Relaxed structures: In0.4375Ga0.5625As/AlAs on In0.375Al0.625As(110)

Each layer is strained to the substrate's lattice, and an alloy is one quasirandom cell.

Bulk In0.4375Ga0.5625As, strained in its (110) plane (16 As, 9 Ga and 7 In atoms), relaxed in r2SCAN+rVV10:
32
Lattice="8.235 0 0 0 11.646 0 0 0 8.2788" pbc="T T T"
As 2.152 4.339 0.928
As 6.175 10.065 0.93
In 4.156 0.051 0.997
In 8.195 0.051 1.001
As 6.093 4.23 1.037
Ga 4.159 5.753 0.993
In 8.204 5.777 0.999
As 2.058 10.184 1.042
As 4.119 7.072 3.107
As 4.222 1.454 3.206
As 8.129 1.478 3.197
In 2.073 2.941 3.152
Ga 6.161 2.927 3.158
As 0.002 7.163 3.213
In 2.084 8.711 3.171
In 6.153 8.707 3.162
Ga 4.15 0.065 5.211
Ga 8.195 0.071 5.214
As 6.175 4.362 5.177
Ga 4.151 5.774 5.201
Ga 8.197 5.781 5.211
As 2.066 10.395 5.179
As 2.055 4.473 5.278
As 6.16 10.275 5.283
As 4.116 1.567 7.139
As 8.134 7.279 7.134
As -0.001 1.59 7.156
Ga 6.161 2.94 7.197
Ga 2.073 2.954 7.189
As 4.224 7.189 7.225
In 2.083 8.717 7.186
Ga 6.158 8.707 7.188

A superlattice of the two layers (32 Al, 64 As, 18 Ga and 14 In atoms), relaxed in r2SCAN:
128
Lattice="8.235 0 0 0 11.646 0 0 0 32.3446" pbc="T T T"
In 4.137 0.006 1.018
In 8.215 0.007 1.028
As 2.15 4.313 0.958
Ga 4.133 5.759 1.047
In 8.216 5.777 1.026
As 6.177 10.045 0.968
As 2.058 10.087 0.958
As 6.085 4.24 1.075
As 4.218 1.423 3.224
As 8.133 1.447 3.218
In 2.071 2.916 3.181
Ga 6.16 2.907 3.177
As 4.115 7.058 3.159
In 2.08 8.695 3.162
In 6.153 8.688 3.201
As 0.001 7.142 3.252
Ga 4.148 0.044 5.24
Ga 8.197 0.05 5.242
As 6.174 4.329 5.206
Ga 4.15 5.747 5.239
Ga 8.197 5.752 5.246
As 2.065 10.37 5.181
As 2.056 4.441 5.31
As 6.161 10.253 5.318
As 4.117 1.536 7.18
As 0.002 1.558 7.192
Ga 2.074 2.925 7.225
Ga 6.164 2.911 7.227
As 8.135 7.251 7.172
In 2.083 8.694 7.197
Ga 6.16 8.683 7.221
As 4.224 7.166 7.255
As 2.153 4.313 9.241
As 6.176 10.036 9.248
In 4.155 0.022 9.325
In 8.197 0.022 9.319
As 6.096 4.207 9.34
Ga 4.161 5.726 9.296
In 8.208 5.756 9.325
As 2.059 10.15 9.343
As 4.121 7.037 11.405
As 4.225 1.429 11.538
As 8.131 1.462 11.51
In 2.076 2.921 11.469
Ga 6.161 2.908 11.459
In 2.088 8.681 11.481
In 6.154 8.676 11.479
As 0.005 7.13 11.552
Ga 8.198 0.056 13.526
As 6.176 4.32 13.486
Ga 4.151 5.751 13.501
As 2.063 10.377 13.476
Ga 4.152 0.053 13.559
As 2.057 4.427 13.612
Ga 8.198 5.755 13.56
As 6.17 10.254 13.588
As 0 1.491 15.532
As 4.117 1.498 15.548
Ga 2.058 2.914 15.543
Ga 6.176 2.903 15.511
As 4.215 7.233 15.476
As 8.134 7.233 15.521
In 2.057 8.74 15.511
Ga 6.175 8.738 15.531
Al 4.129 0.025 17.528
Al 8.22 0.024 17.522
As 2.057 4.409 17.515
As 6.175 4.377 17.508
Al 4.133 5.807 17.491
Al 8.216 5.805 17.516
As 6.174 10.229 17.513
As 2.058 10.307 17.616
As 4.121 1.507 19.497
As 8.228 1.507 19.493
Al 2.058 2.924 19.486
Al 6.174 2.921 19.496
As 0 7.319 19.472
As 4.116 7.316 19.461
Al 2.058 8.746 19.51
Al 6.175 8.741 19.481
Al -0.001 0.008 21.459
Al 4.116 0.007 21.459
As 2.058 4.413 21.456
As 6.175 4.419 21.46
Al 0 5.839 21.452
Al 4.116 5.839 21.45
As 2.058 10.227 21.482
As 6.175 10.228 21.455
As 4.118 1.5 23.425
As 8.234 1.499 23.429
Al 2.059 2.924 23.427
Al 6.175 2.926 23.433
As -0.001 7.32 23.426
As 4.117 7.317 23.434
Al 2.058 8.742 23.448
Al 6.175 8.743 23.43
Al 4.118 0.012 25.394
Al 8.234 0.01 25.4
As 2.058 4.408 25.402
As 6.177 4.406 25.415
Al 4.118 5.833 25.415
Al 8.234 5.832 25.396
As 2.059 10.235 25.413
As 6.175 10.232 25.401
As 0 1.487 27.377
As 4.118 1.496 27.362
Al 2.058 2.916 27.371
Al 6.178 2.917 27.391
As -0.001 7.326 27.359
As 4.118 7.325 27.393
Al 2.058 8.747 27.383
Al 6.177 8.749 27.377
As 2.058 4.421 29.328
Al 0.001 5.83 29.321
Al 4.118 11.644 29.323
Al 0.001 0.003 29.356
As 6.178 4.421 29.362
Al 4.118 5.825 29.364
As 2.066 10.222 29.364
As 6.171 10.226 29.36
As 4.119 1.539 31.231
As 0 1.57 31.262
Al 2.076 2.93 31.286
Al 6.16 2.928 31.328
As -0.001 7.34 31.253
Al 2.077 8.693 31.311
Al 6.162 8.687 31.298
As 4.124 7.252 31.381
